Relaxed structures from a DFT study of an ordered monolayer of the phosphonic acid C4H11O3P (R-PO(OH)2 → RPO3* + H2, R = butyl) on bare Cu(100)

They can include metastable forms, forms that only their symmetry keeps from distorting, and reference structures, such as a clean host or a free molecule. Many lattices were held, and may come from another functional. Learned potentials proposed many of the starting structures, and made any amorphous part.

A slab (8 C, 24 Cu, 18 H, 6 O and 2 P atoms), relaxed in rev-vdW-DF2 with the first 12 atoms held:
58
Lattice="5.035 0 0 0 7.5525 0 0 0 30" pbc="T T F"
Cu 1.259 1.259 1
Cu 3.776 1.259 1
Cu 1.259 3.776 1
Cu 3.776 3.776 1
Cu 1.259 6.294 1
Cu 3.776 6.294 1
Cu 0 0 2.78
Cu 2.518 0 2.78
Cu 0 2.518 2.78
Cu 2.518 2.518 2.78
Cu 0 5.035 2.78
Cu 2.518 5.035 2.78
Cu 1.246 3.737 4.637
Cu 1.256 6.306 4.566
Cu 3.771 6.298 4.568
Cu 1.263 1.298 4.669
Cu 3.783 1.281 4.655
Cu 3.794 3.733 4.651
Cu 2.487 5.045 6.321
Cu 5.025 5.146 6.346
Cu 4.978 0.061 6.384
Cu 2.566 7.457 6.406
Cu 2.582 2.479 6.564
Cu 0.066 2.561 6.755
O 1.049 6.885 7.844
O 2.438 3.964 7.929
O 4.914 4.192 7.995
O 2.796 1.082 8.069
O 0.364 1.679 8.514
P 1.438 0.609 8.704
P 3.622 4.519 8.827
O 3.499 5.977 9.126
H 3.856 2.501 10.076
C 3.638 3.547 10.344
C 1.639 0.229 10.447
H 2.252 6.868 10.458
H 1.53 3.148 10.62
H 4.718 6.89 10.704
H 2.263 1.037 10.864
H 4.494 3.931 10.926
C 2.336 3.693 11.143
C 0.333 0.06 11.228
H 4.813 1.015 11.247
H 2.022 4.753 11.158
H 2.9 2.167 12.573
C 2.484 3.192 12.583
H 1.188 6.209 12.625
C 0.595 7.14 12.66
H 0.416 2.567 12.882
H 3.693 6.175 12.913
H 3.236 3.812 13.103
H 1.224 0.323 13.193
C 1.174 3.201 13.368
H 0.756 4.218 13.439
C 4.339 6.899 13.438
H 3.761 0.279 13.549
H 1.315 2.827 14.395
H 4.536 6.507 14.449

A slab (8 C, 24 Cu, 18 H, 6 O and 2 P atoms), relaxed in rev-vdW-DF2 with the first 12 atoms held:
58
Lattice="5.035 0 0 0 7.5525 0 0 0 30" pbc="T T F"
Cu 1.259 1.259 1
Cu 3.776 1.259 1
Cu 1.259 3.776 1
Cu 3.776 3.776 1
Cu 1.259 6.294 1
Cu 3.776 6.294 1
Cu 0 0 2.78
Cu 2.518 0 2.78
Cu 0 2.518 2.78
Cu 2.518 2.518 2.78
Cu 0 5.035 2.78
Cu 2.518 5.035 2.78
Cu 1.311 1.283 4.635
Cu 1.205 3.712 4.615
Cu 3.778 3.713 4.631
Cu 1.271 6.326 4.565
Cu 3.755 6.346 4.604
Cu 3.794 1.269 4.702
Cu 2.455 4.992 6.212
Cu 0.099 0.109 6.334
Cu 5.022 5.186 6.314
Cu 2.501 2.421 6.541
Cu 5.003 2.66 6.791
Cu 2.804 7.228 6.963
O 2.368 3.974 7.881
O 4.833 4.425 8.046
O 0.739 7.114 8.059
O 2.562 1.27 8.191
O 0.148 1.966 8.64
P 3.461 4.728 8.718
P 1.181 0.859 8.81
O 3.18 6.221 8.755
H 3.81 2.999 10.269
C 3.459 4.04 10.38
H 1.367 3.506 10.506
C 1.423 0.504 10.556
H 2.115 7.2 10.587
H 4.616 6.948 10.832
H 1.956 1.369 10.983
H 4.227 4.591 10.951
C 2.095 4.108 11.078
H 1.709 5.143 11.056
H 4.49 1.103 11.237
C 0.125 0.227 11.317
C 2.181 3.623 12.53
H 2.657 2.625 12.552
H 0.137 2.883 12.702
C 0.385 7.461 12.79
H 1.021 6.56 12.859
H 2.863 4.285 13.095
H 3.51 6.465 13.136
H 0.975 0.724 13.245
C 0.827 3.556 13.233
H 0.35 4.547 13.278
H 3.527 0.624 13.602
C 4.133 7.255 13.585
H 0.927 3.189 14.268
H 4.339 6.97 14.629

A slab (8 C, 24 Cu, 18 H, 6 O and 2 P atoms), relaxed in rev-vdW-DF2 with the first 12 atoms held:
58
Lattice="5.035 0 0 0 7.5525 0 0 0 30" pbc="T T F"
Cu 1.259 1.259 1
Cu 3.776 1.259 1
Cu 1.259 3.776 1
Cu 3.776 3.776 1
Cu 1.259 6.294 1
Cu 3.776 6.294 1
Cu 0 0 2.78
Cu 2.518 0 2.78
Cu 0 2.518 2.78
Cu 2.518 2.518 2.78
Cu 0 5.035 2.78
Cu 2.518 5.035 2.78
Cu 1.213 1.281 4.6
Cu 3.758 1.301 4.587
Cu 1.245 6.25 4.604
Cu 3.797 6.266 4.589
Cu 1.303 3.769 4.67
Cu 3.821 3.794 4.705
Cu 2.506 7.537 6.24
Cu 4.904 7.541 6.379
Cu 2.458 2.413 6.535
Cu 5.002 2.452 6.482
Cu 2.717 5.122 6.518
Cu 0.18 5.051 6.636
O 2.765 3.736 7.909
O 1.502 6.077 7.868
O 2.287 0.919 7.989
O 0.184 3.512 8.084
O 4.882 0.353 8.343
P 1.286 7.445 8.625
P 3.948 3.913 8.945
O 4.025 5.293 9.503
H 3.842 1.683 9.738
C 3.665 2.661 10.209
C 1.79 7.323 10.345
H 2.89 7.29 10.251
H 2.584 2.732 10.43
H 1.572 5.206 10.676
H 1.516 0.736 10.807
C 1.337 6.145 11.206
H 0.526 2.83 11.26
H 0.245 6.155 11.346
C 4.479 2.833 11.492
H 4.269 3.821 11.939
H 4.407 0.743 12.035
H 3.156 6.172 12.367
C 4.158 1.718 12.491
C 2.065 6.183 12.553
H 3.064 1.697 12.655
H 1.929 4.055 13.003
H 1.848 7.142 13.061
C 1.69 5.024 13.472
H 0.926 1.872 13.718
H 0.61 5.025 13.695
C 4.865 1.855 13.838
H 4.574 2.787 14.348
H 2.232 5.075 14.43
H 4.615 1.013 14.503

A slab (8 C, 28 Cu, 18 H, 6 O and 2 P atoms), relaxed in rev-vdW-DF2 with the first 14 atoms held:
62
Lattice="-7.5525 2.5175 0 -2.5175 -5.035 0 0 0 30" pbc="T T F"
Cu -3.776 -3.776 1
Cu -8.811 -1.259 1
Cu -6.294 -1.259 1
Cu -3.776 -1.259 1
Cu -1.259 -1.259 1
Cu -6.294 1.259 1
Cu -3.776 1.259 1
Cu -7.553 -2.517 2.78
Cu -5.035 -2.518 2.78
Cu -2.518 -2.518 2.78
Cu -7.553 0 2.78
Cu -5.035 0 2.78
Cu -2.518 0 2.78
Cu 0 0 2.78
Cu -3.763 -3.779 4.65
Cu -8.831 -1.252 4.649
Cu -6.296 -1.261 4.603
Cu -3.758 -1.269 4.644
Cu -1.27 -1.255 4.648
Cu -6.306 1.271 4.613
Cu -3.762 1.254 4.613
Cu -7.478 -2.559 6.415
Cu -5.047 -2.514 6.437
Cu -7.537 -0.005 6.42
Cu -5.1 0.038 6.381
Cu -2.507 0.048 6.454
Cu -7.557 2.469 6.468
Cu -2.536 -2.514 6.589
O -8.62 -0.144 8.032
O -4.033 -2.369 8.096
O -9.827 -2.369 8.345
O -7.259 -2.282 8.326
O -2.721 -0.199 8.325
O -5.288 -0.142 8.292
P -8.564 -1.564 8.727
P -4.028 -0.923 8.725
H -0.885 -1.627 10.478
C -8.603 -1.272 10.508
C -4.034 -1.088 10.521
H -6.895 0.07 10.658
H -2.117 -3.818 10.793
H -3.318 -1.884 10.785
H -5.04 -1.439 10.814
H -4.333 1.035 10.845
H -2.647 0.527 10.886
H -8.127 -2.149 10.981
C -7.952 0.034 10.98
C -3.663 0.233 11.208
C -8.058 0.168 12.503
H -0.531 -0.172 12.59
C -3.728 0.149 12.734
H -1.564 -2.478 12.802
H -6.469 1.633 12.802
H -7.512 -0.666 12.984
H -4.758 -0.108 13.046
C -7.537 1.499 13.038
H -4.766 -3.334 13.136
H -6.44 -2.742 13.087
H -3.089 -0.684 13.082
C -5.806 -3.586 13.405
H -7.648 1.568 14.132
H -5.863 -3.651 14.503

A slab (8 C, 28 Cu, 18 H, 6 O and 2 P atoms), relaxed in rev-vdW-DF2 with the first 14 atoms held:
62
Lattice="-7.5525 2.5175 0 -2.5175 -5.035 0 0 0 30" pbc="T T F"
Cu -3.776 -3.776 1
Cu -8.811 -1.259 1
Cu -6.294 -1.259 1
Cu -3.776 -1.259 1
Cu -1.259 -1.259 1
Cu -6.294 1.259 1
Cu -3.776 1.259 1
Cu -7.553 -2.517 2.78
Cu -5.035 -2.518 2.78
Cu -2.518 -2.518 2.78
Cu -7.553 0 2.78
Cu -5.035 0 2.78
Cu -2.518 0 2.78
Cu 0 0 2.78
Cu -3.791 -3.767 4.636
Cu -1.275 -1.29 4.618
Cu -8.807 -1.235 4.619
Cu -6.28 -1.208 4.629
Cu -6.302 1.226 4.639
Cu -3.759 1.233 4.62
Cu -3.777 -1.26 4.66
Cu -7.481 -2.483 6.277
Cu -0.076 -0.018 6.316
Cu -2.493 -2.607 6.508
Cu -5.033 -2.54 6.451
Cu -2.525 0.046 6.483
Cu -5.053 0.082 6.561
Cu -7.533 0.017 6.699
O -2.666 -1.232 7.935
O -5.187 -1.293 8.015
O -8.625 -1.137 7.981
O -7.395 -3.35 8.129
O -7.418 1.689 8.117
P -8.664 -2.58 8.606
P -3.889 -1.593 8.899
O -3.861 -3.012 9.373
H -3.543 0.598 9.758
C -3.768 -0.374 10.226
C -8.735 -2.407 10.388
H -7.432 -0.684 10.495
H -9.673 -1.851 10.572
H -6.595 -2.23 10.722
H -1.729 -0.935 10.693
H -4.755 -0.304 10.716
H -6.326 1.615 10.815
C -7.519 -1.678 10.974
C -2.675 -0.748 11.236
H -4.631 -3.77 11.737
H -2.943 -1.696 11.74
C -2.455 0.359 12.27
C -7.633 -1.518 12.492
H -8.539 -0.931 12.728
H -6.25 0.158 12.703
H -3.422 0.612 12.746
H -5.493 -1.441 12.913
H -0.471 -0.298 12.897
H -7.782 -2.514 12.951
C -6.405 -0.854 13.114
C -1.444 -0.037 13.345
H -1.791 -0.917 13.914
H -3.788 -4.254 14.063
H -6.51 -0.754 14.205

A slab (8 C, 28 Cu, 18 H, 6 O and 2 P atoms), relaxed in rev-vdW-DF2 with the first 14 atoms held:
62
Lattice="-7.5525 2.5175 0 -2.5175 -5.035 0 0 0 30" pbc="T T F"
Cu -3.776 -3.776 1
Cu -8.811 -1.259 1
Cu -6.294 -1.259 1
Cu -3.776 -1.259 1
Cu -1.259 -1.259 1
Cu -6.294 1.259 1
Cu -3.776 1.259 1
Cu -7.553 -2.517 2.78
Cu -5.035 -2.518 2.78
Cu -2.518 -2.518 2.78
Cu -7.553 0 2.78
Cu -5.035 0 2.78
Cu -2.518 0 2.78
Cu 0 0 2.78
Cu -6.307 -3.759 4.649
Cu -3.782 -3.808 4.618
Cu -6.301 -1.251 4.607
Cu -1.26 -1.257 4.606
Cu -3.774 -1.233 4.607
Cu -8.819 -1.321 4.672
Cu -6.261 1.295 4.656
Cu -2.584 -2.582 6.35
Cu -5.046 -2.449 6.338
Cu -7.514 -0.036 6.292
Cu -2.474 -0.053 6.449
Cu -5.011 0.038 6.464
Cu -7.571 2.471 6.629
Cu -7.624 -2.405 6.909
O -7.709 0.938 7.993
O -2.579 -2.482 8.243
O -5.554 -2.3 8.166
O -4.764 0.881 8.187
O -2.277 0.297 8.368
O -8.15 -1.494 8.619
P -5.877 -3.713 8.739
P -8.676 -0.053 8.762
C -6.009 -3.538 10.523
C -1.127 -2.062 10.491
H -1.825 -1.208 10.541
H -6.896 1.679 10.456
H -6.846 -2.836 10.681
H -4.405 -2.092 10.65
H -3.795 0.52 10.941
H -3.905 -3.747 11.006
H -6.599 0.009 10.955
H -1.577 -2.892 11.063
C -7.312 0.85 11.059
C -4.72 -3.017 11.169
C -7.434 1.263 12.529
H -8.27 -2.384 12.567
H -0.658 -0.47 12.617
C -4.893 -2.747 12.666
H -5.703 -2.007 12.807
H -3.261 -1.31 12.863
H -7.805 0.406 13.122
H -5.34 1.003 13.09
C -6.126 1.776 13.127
H -5.235 -3.671 13.17
H -2.802 -2.982 13.251
C -3.615 -2.242 13.335
H -6.251 2.078 14.179
H -3.773 -2.038 14.406

A slab (4 C, 16 Cu, 9 H, 3 O and 1 P atoms), relaxed in rev-vdW-DF2 with the first 8 atoms held:
33
Lattice="2.5175 5.035 0 -5.035 0 0 0 0 30" pbc="T T F"
Cu -3.776 1.259 1
Cu -1.259 1.259 1
Cu -1.259 3.776 1
Cu 1.259 3.776 1
Cu -2.518 0 2.78
Cu 0 0 2.78
Cu -2.518 2.518 2.78
Cu 0 2.518 2.78
Cu -3.784 1.26 4.627
Cu -1.24 1.26 4.633
Cu -1.261 3.77 4.64
Cu 1.255 3.781 4.639
Cu -2.507 2.531 6.438
Cu 0.01 5.023 6.438
Cu -0.023 2.579 6.469
Cu -2.544 4.978 6.455
O -2.569 1.259 7.965
O 0.315 2.56 8.386
O -2.219 5.008 8.364
P -3.963 1.258 8.732
H -1.75 2.418 10.257
C -3.541 1.216 10.479
H -3.046 0.241 10.634
H -3.158 3.331 10.796
C -2.63 2.367 10.924
H 0.55 1.198 11.053
H -0.354 3.378 12.225
C -2.181 2.194 12.378
H -1.668 1.218 12.481
H -1.764 4.293 12.804
C -1.258 3.315 12.855
H -3.07 2.139 13.034
H -0.934 3.159 13.896

A slab (4 C, 16 Cu, 9 H, 3 O and 1 P atoms), relaxed in rev-vdW-DF2 with the first 8 atoms held:
33
Lattice="2.5175 5.035 0 -5.035 0 0 0 0 30" pbc="T T F"
Cu -3.776 1.259 1
Cu -1.259 1.259 1
Cu -1.259 3.776 1
Cu 1.259 3.776 1
Cu -2.518 0 2.78
Cu 0 0 2.78
Cu -2.518 2.518 2.78
Cu 0 2.518 2.78
Cu -3.757 1.259 4.632
Cu -1.267 1.259 4.626
Cu -1.263 3.78 4.638
Cu 1.257 3.769 4.638
Cu 0.01 2.531 6.435
Cu -2.507 5.021 6.433
Cu -2.543 2.576 6.468
Cu -0.025 4.977 6.454
O -0.051 1.259 7.957
O -2.215 2.545 8.386
O 0.309 4.995 8.365
P -1.443 1.252 8.73
C -0.97 1.254 10.465
H -0.291 0.392 10.583
H -0.362 2.167 10.584
H -0.739 4.577 10.706
H -2.881 1.947 11.24
C -2.106 1.199 11.493
C -0.224 4.851 11.645
H 0.582 4.104 11.776
H -1.693 1.504 12.474
H -4.472 0.531 12.773
C -1.177 4.788 12.839
H -1.685 3.814 12.907
H -0.633 4.95 13.784

A slab (4 C, 16 Cu, 9 H, 3 O and 1 P atoms), relaxed in rev-vdW-DF2 with the first 8 atoms held:
33
Lattice="2.5175 5.035 0 -5.035 0 0 0 0 30" pbc="T T F"
Cu -3.776 1.259 1
Cu -1.259 1.259 1
Cu -1.259 3.776 1
Cu 1.259 3.776 1
Cu -2.518 0 2.78
Cu 0 0 2.78
Cu -2.518 2.518 2.78
Cu 0 2.518 2.78
Cu -3.788 1.258 4.634
Cu -1.253 1.257 4.627
Cu -1.258 3.783 4.639
Cu 1.264 3.773 4.638
Cu 0.031 2.573 6.436
Cu -2.523 2.529 6.452
Cu -2.494 4.975 6.459
Cu -0.01 5.022 6.455
O -2.474 1.257 7.994
O -0.315 2.569 8.336
O 2.218 5.015 8.374
P -1.065 1.275 8.727
C -1.404 1.319 10.493
H -1.957 0.396 10.739
H -2.089 2.171 10.654
H 0.407 2.372 11.027
H -4.497 0.61 11.14
C -0.137 1.462 11.342
C -0.446 1.536 12.838
H -1.144 2.374 13.02
H -0.983 0.619 13.146
H -3.695 2.641 13.413
H -3.528 0.878 13.56
C 0.806 1.718 13.693
H 0.559 1.785 14.764
